Relaxed structures from a DFT study of a neutral Ga atom on Si's site in clean Si(001)-2×1

They can include metastable forms and reference structures, such as a clean host or a free molecule. Learned potentials proposed many of the starting structures, and made any amorphous part.

A slab (GaH32Si223), relaxed in r2SCAN+rVV10 with the first 64 atoms held:
256
Lattice="15.3748 0 0 0 15.3748 0 0 0 32.5" pbc="T T F"
H 1.133 1.922 6
H 2.711 1.922 6
H 4.977 1.922 6
H 6.554 1.922 6
H 8.82 1.922 6
H 10.398 1.922 6
H 12.664 1.922 6
H 14.242 1.922 6
H 1.133 5.766 6
H 2.711 5.766 6
H 4.977 5.766 6
H 6.554 5.766 6
H 8.82 5.766 6
H 10.398 5.766 6
H 12.664 5.766 6
H 14.242 5.766 6
H 1.133 9.609 6
H 2.711 9.609 6
H 4.977 9.609 6
H 6.554 9.609 6
H 8.82 9.609 6
H 10.398 9.609 6
H 12.664 9.609 6
H 14.242 9.609 6
H 1.133 13.453 6
H 2.711 13.453 6
H 4.977 13.453 6
H 6.554 13.453 6
H 8.82 13.453 6
H 10.398 13.453 6
H 12.664 13.453 6
H 14.242 13.453 6
Si 0 1.922 6.968
Si 3.844 1.922 6.968
Si 7.687 1.922 6.968
Si 11.531 1.922 6.968
Si 0 5.766 6.968
Si 3.844 5.766 6.968
Si 7.687 5.766 6.968
Si 11.531 5.766 6.968
Si 0 9.609 6.968
Si 3.844 9.609 6.968
Si 7.687 9.609 6.968
Si 11.531 9.609 6.968
Si 0 13.453 6.968
Si 3.844 13.453 6.968
Si 7.687 13.453 6.968
Si 11.531 13.453 6.968
Si 0 0 8.327
Si 3.844 0 8.327
Si 7.687 0 8.327
Si 11.531 0 8.327
Si 0 3.844 8.327
Si 3.844 3.844 8.327
Si 7.687 3.844 8.327
Si 11.531 3.844 8.327
Si 0 7.687 8.327
Si 3.844 7.687 8.327
Si 7.687 7.687 8.327
Si 11.531 7.687 8.327
Si 0 11.531 8.327
Si 3.844 11.531 8.327
Si 7.687 11.531 8.327
Si 11.531 11.531 8.327
Si 1.922 0.001 9.682
Si 5.765 0.002 9.689
Si 13.453 0 9.689
Si 1.922 3.847 9.682
Si 5.761 3.844 9.684
Si 9.614 3.841 9.676
Si 13.452 3.846 9.689
Si 1.922 7.688 9.682
Si 5.766 7.689 9.693
Si 9.609 7.686 9.686
Si 13.453 7.687 9.69
Si 1.922 11.53 9.682
Si 5.76 11.535 9.683
Si 9.613 11.531 9.677
Si 13.452 11.529 9.69
Si 9.61 15.373 9.682
Si 1.924 1.924 11.038
Si 9.609 1.922 11.038
Si 1.927 5.768 11.041
Si 5.775 5.758 11.049
Si 9.602 5.753 11.034
Si 1.924 9.61 11.041
Si 5.773 9.622 11.046
Si 9.599 9.617 11.037
Si 1.923 13.453 11.037
Si 9.608 13.45 11.038
Si 5.769 1.925 11.051
Si 13.453 1.922 11.05
Si 13.45 5.766 11.054
Si 13.448 9.608 11.055
Si 5.768 13.454 11.051
Si 13.452 13.452 11.051
Si 0.009 1.923 12.403
Si 3.839 1.926 12.404
Si 7.697 1.916 12.408
Si 11.524 1.924 12.403
Si 0.009 5.768 12.403
Si 3.845 5.774 12.405
Si 7.698 5.75 12.392
Si 11.516 5.771 12.405
Si 0.007 9.607 12.403
Si 3.842 9.607 12.403
Si 7.69 9.625 12.393
Si 11.514 9.603 12.406
Si 0.008 13.452 12.403
Si 3.837 13.454 12.403
Si 7.695 13.459 12.408
Si 11.522 13.451 12.404
Si 7.708 3.842 13.748
Si 7.705 11.532 13.749
Si 0.01 0 13.762
Si 3.829 0.002 13.761
Si 7.698 0 13.763
Si 11.515 0 13.761
Si 0.019 3.845 13.762
Si 11.522 3.847 13.762
Si 3.84 3.85 13.762
Si 0.009 7.687 13.767
Si 3.822 7.691 13.778
Ga 7.704 7.686 13.77
Si 11.518 7.686 13.78
Si 0.017 11.53 13.762
Si 3.838 11.53 13.762
Si 11.521 11.527 13.763
Si 1.919 0.002 15.147
Si 5.762 0.002 15.096
Si 9.606 0 15.149
Si 13.448 0 15.095
Si 1.931 3.847 15.146
Si 13.46 3.846 15.094
Si 5.779 3.854 15.092
Si 9.613 3.851 15.146
Si 1.911 7.69 15.145
Si 5.74 7.693 15.106
Si 13.454 7.687 15.093
Si 1.929 11.532 15.146
Si 5.776 11.527 15.093
Si 9.61 11.523 15.146
Si 13.458 11.53 15.094
Si 9.624 7.685 15.167
Si 5.768 1.929 16.438
Si 13.455 1.923 16.442
Si 5.759 5.776 16.444
Si 13.456 5.767 16.445
Si 5.755 9.605 16.447
Si 13.454 9.608 16.444
Si 5.767 13.451 16.439
Si 13.454 13.452 16.442
Si 1.924 1.925 16.516
Si 9.614 1.926 16.513
Si 1.925 5.768 16.518
Si 9.631 5.771 16.525
Si 1.924 9.61 16.519
Si 9.627 9.602 16.523
Si 9.613 13.448 16.513
Si 1.923 13.454 16.516
Si 3.886 1.925 17.836
Si 7.652 1.926 17.834
Si 11.573 1.923 17.839
Si 15.338 1.923 17.838
Si 3.883 5.76 17.844
Si 7.654 5.77 17.827
Si 15.34 5.766 17.839
Si 3.88 9.621 17.847
Si 7.652 9.608 17.827
Si 11.576 9.618 17.849
Si 15.338 9.612 17.838
Si 3.884 13.454 17.837
Si 7.652 13.453 17.835
Si 11.571 13.452 17.839
Si 15.338 13.455 17.839
Si 11.579 5.755 17.85
Si 3.93 0.002 19.193
Si 7.659 0.002 19.191
Si 11.62 0 19.195
Si 15.344 0.002 19.198
Si 3.875 3.841 19.202
Si 7.608 3.85 19.189
Si 11.575 3.838 19.208
Si 15.292 3.844 19.198
Si 3.932 7.689 19.193
Si 7.66 7.689 19.19
Si 11.622 7.688 19.195
Si 15.345 7.689 19.198
Si 3.874 11.538 19.204
Si 7.607 11.528 19.189
Si 11.574 11.536 19.207
Si 15.291 11.534 19.197
Si 1.957 0.002 20.433
Si 9.645 0.002 20.429
Si 1.889 3.842 20.436
Si 9.58 3.845 20.431
Si 1.958 7.69 20.432
Si 9.646 7.688 20.428
Si 1.888 11.537 20.437
Si 9.579 11.531 20.431
Si 5.801 0.002 20.666
Si 13.488 0.002 20.674
Si 5.74 3.846 20.667
Si 13.429 3.84 20.68
Si 5.802 7.69 20.665
Si 13.488 7.689 20.673
Si 5.739 11.532 20.668
Si 13.428 11.536 20.679
Si 1.925 1.921 21.769
Si 9.611 1.923 21.763
Si 1.926 5.766 21.764
Si 9.613 5.768 21.762
Si 1.926 9.612 21.765
Si 9.614 9.608 21.763
Si 1.924 13.457 21.768
Si 9.612 13.454 21.762
Si 5.771 1.924 22.068
Si 13.458 1.92 22.081
Si 5.771 5.768 22.069
Si 13.457 5.767 22.077
Si 5.771 9.61 22.069
Si 13.457 9.61 22.077
Si 5.771 13.454 22.069
Si 13.459 13.457 22.081
Si 3.742 1.819 23.311
Si 11.422 1.817 23.312
Si 0.115 2.028 23.319
Si 7.801 2.03 23.312
Si 0.115 5.662 23.313
Si 7.802 5.663 23.31
Si 3.74 5.872 23.31
Si 11.423 5.875 23.312
Si 3.74 9.506 23.311
Si 11.424 9.502 23.312
Si 0.115 9.718 23.314
Si 7.802 9.715 23.311
Si 0.115 13.351 23.319
Si 7.801 13.351 23.31
Si 3.74 13.558 23.31
Si 11.422 13.56 23.311
Si 8.681 0.003 24.049
Si 2.858 3.846 24.049
Si 10.538 3.846 24.044
Si 1.001 7.69 24.047
Si 8.685 7.689 24.05
Si 2.857 11.532 24.049
Si 10.54 11.531 24.044
Si 1.005 0.002 24.05
Si 3.227 0.001 24.763
Si 10.903 0.001 24.766
Si 0.637 3.847 24.767
Si 8.318 3.847 24.764
Si 3.221 7.688 24.762
Si 10.907 7.688 24.771
Si 0.635 11.533 24.769
Si 8.32 11.533 24.76
